Relaxed surfaces of KC2B4N3 (Amm2)

Miller indices refer to the conventional cell with roughly a = 5.4 Å, b = 7.6 Å, c = 13.2 Å. A slab's termination, or an adsorbate's site, needn't be the most stable one. Unless it was free, the lattice is the bulk crystal's, which may come from another functional.

A (100) slab (16 B, 8 C, 4 K and 12 N atoms), relaxed in r2SCAN with the first 2 atoms held:
40
Lattice="7.6455 0 0 -3.8198 6.6229 0 0 0 26.3168" pbc="T T F"
K 5.034 1.509 13.158
K -2.873 6.076 13.158
K 7.505 0.081 7.996
B 2.509 0.009 10.441
B 5.039 0.003 10.436
N 3.775 0.762 10.434
B 3.767 2.24 10.408
B 1.214 2.257 10.437
B 6.34 2.256 10.436
N -0.048 3.005 10.393
N 2.496 2.974 10.404
N 5.052 2.972 10.434
B -0.045 4.443 10.4
B 2.477 4.443 10.437
B 5.071 4.445 10.441
N -1.294 5.164 10.438
N 1.199 5.163 10.393
C 1.193 0.746 10.491
C 6.352 0.747 10.52
C 3.775 5.217 10.491
C 7.597 0.028 10.551
C 6.535 0.642 15.79
N 3.959 0.659 15.849
B -1.113 2.15 15.797
B 3.938 2.142 15.85
N 0.134 2.902 15.841
N 5.233 2.864 15.849
B 0.134 4.339 15.836
N -1.113 5.06 15.845
N 1.379 5.057 15.841
B 1.407 6.513 15.797
C 1.374 0.64 15.888
B 1.393 2.147 15.859
N 2.676 2.871 15.86
B 2.662 4.344 15.859
B -2.395 4.35 15.88
C 3.957 5.113 15.888
C -3.681 6.543 15.879
B -1.139 6.525 15.88
K 5.375 1.312 18.268

A (100) slab (32 B, 16 C, 8 K and 24 N atoms), relaxed in r2SCAN:
80
Lattice="7.6485 0 0 0 13.2407 0 0 0 26.3168" pbc="T T F"
K 0 5.177 7.959
K 0 12.099 8.167
B 2.565 4.32 10.336
B 5.083 4.32 10.336
C 2.576 5.824 10.265
C 5.072 5.824 10.265
C 3.824 6.547 10.256
B 3.824 2.126 10.436
N 1.274 3.596 10.449
N 3.824 3.567 10.377
N 6.374 3.596 10.449
B 1.275 6.565 10.429
B 6.374 6.565 10.429
C 3.824 7.973 10.369
B 2.528 8.738 10.423
B 5.121 8.738 10.423
N 2.579 1.407 10.466
N 5.069 1.407 10.466
B 1.302 2.114 10.47
B 6.347 2.114 10.47
B 0 4.332 10.517
N 0 5.807 10.507
N 1.245 8.029 10.451
N 6.403 8.029 10.451
B 0 8.741 10.506
N 2.55 10.214 10.528
N 5.098 10.214 10.528
B 3.824 10.963 10.496
N 3.824 12.43 10.508
B 2.563 13.184 10.543
B 5.085 13.184 10.543
C 0 1.355 10.552
N 0 10.188 10.573
B 1.271 10.935 10.609
B 6.378 10.935 10.609
C 1.246 12.444 10.643
C 6.403 12.444 10.643
C 0 13.165 10.642
K 3.824 5.487 12.963
K 3.824 9.507 13.127
K 0 2.887 13.19
K 0 12.108 13.354
N 3.824 3.568 15.743
B 2.554 4.314 15.708
B 5.095 4.314 15.708
C 2.579 5.823 15.674
C 5.07 5.823 15.674
C 3.824 6.545 15.674
B 3.824 2.121 15.811
N 1.274 3.594 15.789
N 6.374 3.594 15.789
B 0 4.343 15.821
N 0 5.81 15.809
B 1.261 6.563 15.773
B 6.387 6.563 15.773
C 3.824 7.976 15.765
B 2.523 8.734 15.847
B 5.126 8.734 15.847
B 3.824 10.953 15.8
N 3.824 12.428 15.809
C 0 1.353 15.948
N 2.579 1.409 15.866
N 5.069 1.409 15.866
B 1.296 2.117 15.894
B 6.352 2.117 15.894
N 1.245 8.027 15.851
N 6.403 8.027 15.851
B 0 8.746 15.881
N 0 10.187 15.94
N 2.55 10.217 15.868
N 5.098 10.217 15.868
B 2.55 13.186 15.887
B 5.099 13.186 15.887
B 1.259 10.941 15.981
B 6.389 10.941 15.981
C 1.248 12.445 16.051
C 6.401 12.445 16.051
C 0 13.168 16.06
K 3.824 5.478 18.149
K 3.824 11.798 18.358

A (100) slab (16 B, 8 C, 4 K and 12 N atoms), relaxed in r2SCAN with the first 20 atoms held:
40
Lattice="7.6455 0 0 -3.8198 6.6229 0 0 0 23.6276" pbc="T T F"
K 5.034 1.509 10.469
K -2.873 6.076 10.469
C 1.266 0.704 13.158
N 3.849 0.723 13.158
C 6.424 0.705 13.158
B -1.224 2.213 13.158
B 1.284 2.215 13.158
B 3.831 2.203 13.158
N 2.567 2.934 13.158
N 5.123 2.927 13.158
N 0.025 2.965 13.158
B -2.505 4.406 13.158
B 0.029 4.4 13.158
B 2.548 4.405 13.158
N -1.223 5.123 13.158
N 1.27 5.12 13.158
C 3.848 5.175 13.158
C -3.796 6.609 13.158
B -1.243 6.592 13.158
B 1.297 6.578 13.158
C 7.631 0.008 7.834
C 1.225 0.725 7.846
B -1.266 2.241 7.821
B 1.246 2.242 7.83
B 3.801 2.221 7.805
N -0.013 2.986 7.839
N 2.528 2.956 7.834
B -2.534 4.424 7.831
B -0.01 4.422 7.839
B 2.505 4.424 7.83
N 1.232 5.142 7.839
C 3.81 5.2 7.846
B -1.273 6.608 7.831
B 1.252 6.6 7.821
N 3.811 0.739 7.855
C 6.391 0.724 7.865
N 5.089 2.953 7.855
N -1.259 5.144 7.875
K 4.987 1.535 15.775
K -2.826 6.049 15.764
